Relaxed structures: Fm-3m Th(111) on P63/mmc Mg(0001)

7 cells of Th(111) on 9 of Mg(0001), with [3-1-2] along [11-20]; the film is strained by +0.3% and +0.3% in the plane and +0.6% along its normal. The learned potential PET-MAD placed the film on the substrate, for up to three pairs of terminations. DFT then relaxed up to 6 Å on each side of the interface, with the rest of the substrate held and the rest of the film rigid, and the same atoms of each slab alone.

The interface (Mg45Th28), relaxed in r2SCAN+rVV10:
73
Lattice="9.4253 0 0 -4.7126 8.1625 0 0 0 35.84" pbc="T T F"
Mg 1.571 0.907 7.031
Mg 4.713 0.907 7.031
Mg 7.855 0.907 7.031
Mg 0 3.628 7.031
Mg 3.142 3.628 7.031
Mg 6.284 3.628 7.031
Mg -1.571 6.349 7.031
Mg 1.571 6.349 7.031
Mg 4.713 6.349 7.031
Mg 0.001 1.813 9.647
Mg 3.143 1.813 9.647
Mg 6.285 1.813 9.647
Mg -1.57 4.534 9.647
Mg 1.572 4.534 9.647
Mg 4.714 4.534 9.647
Mg -3.14 7.255 9.647
Mg 0.001 7.255 9.647
Mg 3.143 7.255 9.647
Mg 1.571 0.907 12.244
Mg 4.713 0.907 12.244
Mg 7.854 0.907 12.244
Mg 0 3.628 12.244
Mg 3.142 3.628 12.244
Mg 6.284 3.628 12.244
Mg -1.571 6.349 12.244
Mg 1.571 6.349 12.244
Mg 4.713 6.349 12.244
Mg -3.116 7.266 14.742
Mg 0.032 1.772 14.846
Mg 6.283 1.804 14.823
Mg 3.187 1.854 14.838
Mg -1.585 4.459 14.771
Mg 4.689 4.579 14.798
Mg -0.007 7.244 14.804
Mg 3.1 7.273 14.796
Mg 1.545 4.528 14.851
Mg -1.61 6.152 17.22
Mg 4.722 6.558 17.255
Mg 1.789 0.885 17.404
Mg 6.064 3.649 17.374
Mg 4.766 0.793 17.467
Mg 7.864 0.996 17.467
Mg -0.028 3.541 17.472
Mg 3.087 3.726 17.489
Mg 1.555 6.33 17.476
Th -1.442 6.98 20.336
Th 0.451 1.078 20.403
Th 3.924 2.192 20.423
Th 7.338 3.368 20.394
Th 1.24 4.575 20.445
Th 4.606 5.614 20.355
Th 1.916 8.052 20.441
Th 4.574 0.227 23.299
Th 7.932 1.403 23.32
Th 1.871 2.558 23.311
Th 5.249 3.724 23.302
Th -0.816 4.912 23.292
Th 2.575 6.067 23.308
Th -3.507 7.222 23.258
Th 2.532 0.617 26.129
Th 5.898 1.784 26.129
Th -0.161 2.95 26.129
Th 3.205 4.116 26.129
Th -2.854 5.282 26.129
Th 0.512 6.448 26.129
Th 3.878 7.614 26.129
Th 0.496 1.017 28.87
Th 3.862 2.183 28.87
Th 7.229 3.349 28.87
Th 1.17 4.515 28.87
Th 4.536 5.681 28.87
Th -1.523 6.848 28.87
Th 1.843 8.014 28.87

The strained slab of Fm-3m Th(111) alone (Th28), relaxed in r2SCAN+rVV10:
28
Lattice="9.4253 0 0 -4.7126 8.1625 0 0 0 21.6" pbc="T T F"
Th 0.527 1.078 6.57
Th 3.896 2.241 6.571
Th 7.262 3.41 6.569
Th 1.2 4.574 6.568
Th 4.566 5.738 6.571
Th -1.489 6.906 6.572
Th 1.875 8.074 6.57
Th 4.57 0.263 9.395
Th 7.937 1.43 9.394
Th 1.879 2.598 9.392
Th 5.245 3.762 9.394
Th -0.815 4.927 9.395
Th 2.55 6.095 9.393
Th -3.508 7.261 9.392
Th 2.571 0.646 12.225
Th 5.937 1.812 12.225
Th -0.122 2.978 12.225
Th 3.244 4.144 12.225
Th -2.815 5.31 12.225
Th 0.551 6.476 12.225
Th 3.917 7.642 12.225
Th 0.536 1.045 14.967
Th 3.902 2.211 14.967
Th 7.268 3.378 14.967
Th 1.209 4.544 14.967
Th 4.575 5.71 14.967
Th -1.484 6.876 14.967
Th 1.882 8.042 14.967
